Relaxed crystal structures

NdCdSn (I4/mmm), relaxed in r2SCAN:
{"group": "I4/mmm", "cell": {"a": 4.495, "c": 16.066}, "sites": [["Nd", "4e", 0, 0, 0.1613], ["Cd", "4c", 0, 0.5, 0], ["Sn", "4e", 0, 0, 0.3621]]}

BaLaSn (I4/mmm), relaxed in PBEsol:
{"group": "I4/mmm", "cell": {"a": 4.987, "c": 18.389}, "sites": [["Ba", "4e", 0, 0, 0.1805], ["La", "4c", 0, 0.5, 0], ["Sn", "4e", 0, 0, 0.3777]]}

Ca3CdSn3 (C2/m), relaxed in r2SCAN:
{"group": "C2/m", "cell": {"a": 11.586, "b": 4.865, "c": 15.264, "beta": 109.83}, "sites": [["Ca", "4i", 0.0314, 0, 0.3817], ["Ca", "4i", 0.0976, 0, 0.9225], ["Ca", "4i", 0.2337, 0, 0.2236], ["Cd", "4i", 0.2652, 0, 0.6053], ["Sn", "4i", 0.3702, 0, 0.4506], ["Sn", "4i", 0.3819, 0, 0.9245], ["Sn", "4i", 0.4789, 0, 0.7698]]}

Na2Pd3Sn5 (Cmc21), relaxed in r2SCAN:
{"group": "Cmc2_1", "cell": {"a": 4.493, "b": 26.257, "c": 7.369}, "sites": [["Na", "4a", 0, 0.0228, 0], ["Na", "4a", 0, 0.3256, 0.0601], ["Pd", "4a", 0, 0.107, 0.753], ["Pd", "4a", 0, 0.2769, 0.5672], ["Pd", "4a", 0, 0.4494, 0.7814], ["Sn", "4a", 0, 0.097, 0.3821], ["Sn", "4a", 0, 0.2057, 0.8544], ["Sn", "4a", 0, 0.2076, 0.2742], ["Sn", "4a", 0, 0.3811, 0.4956], ["Sn", "4a", 0, 0.4512, 0.1588]]}

Na2Pd3Sn5 (Pnma), relaxed in r2SCAN:
{"group": "Pnma", "cell": {"a": 7.413, "b": 4.509, "c": 26.039}, "sites": [["Na", "4c", 0.6715, 0.25, 0.2269], ["Na", "4c", 0.2415, 0.75, 0.0752], ["Pd", "4c", 0.4224, 0.25, 0.1439], ["Pd", "4c", 0.7489, 0.75, 0.0259], ["Pd", "4c", 0.9503, 0.75, 0.1983], ["Sn", "4c", 0.054, 0.25, 0.1531], ["Sn", "4c", 0.5384, 0.25, 0.0459], ["Sn", "4c", 0.9547, 0.25, 0.0414], ["Sn", "4c", 0.6635, 0.75, 0.1307], ["Sn", "4c", 0.3269, 0.75, 0.2015]]}
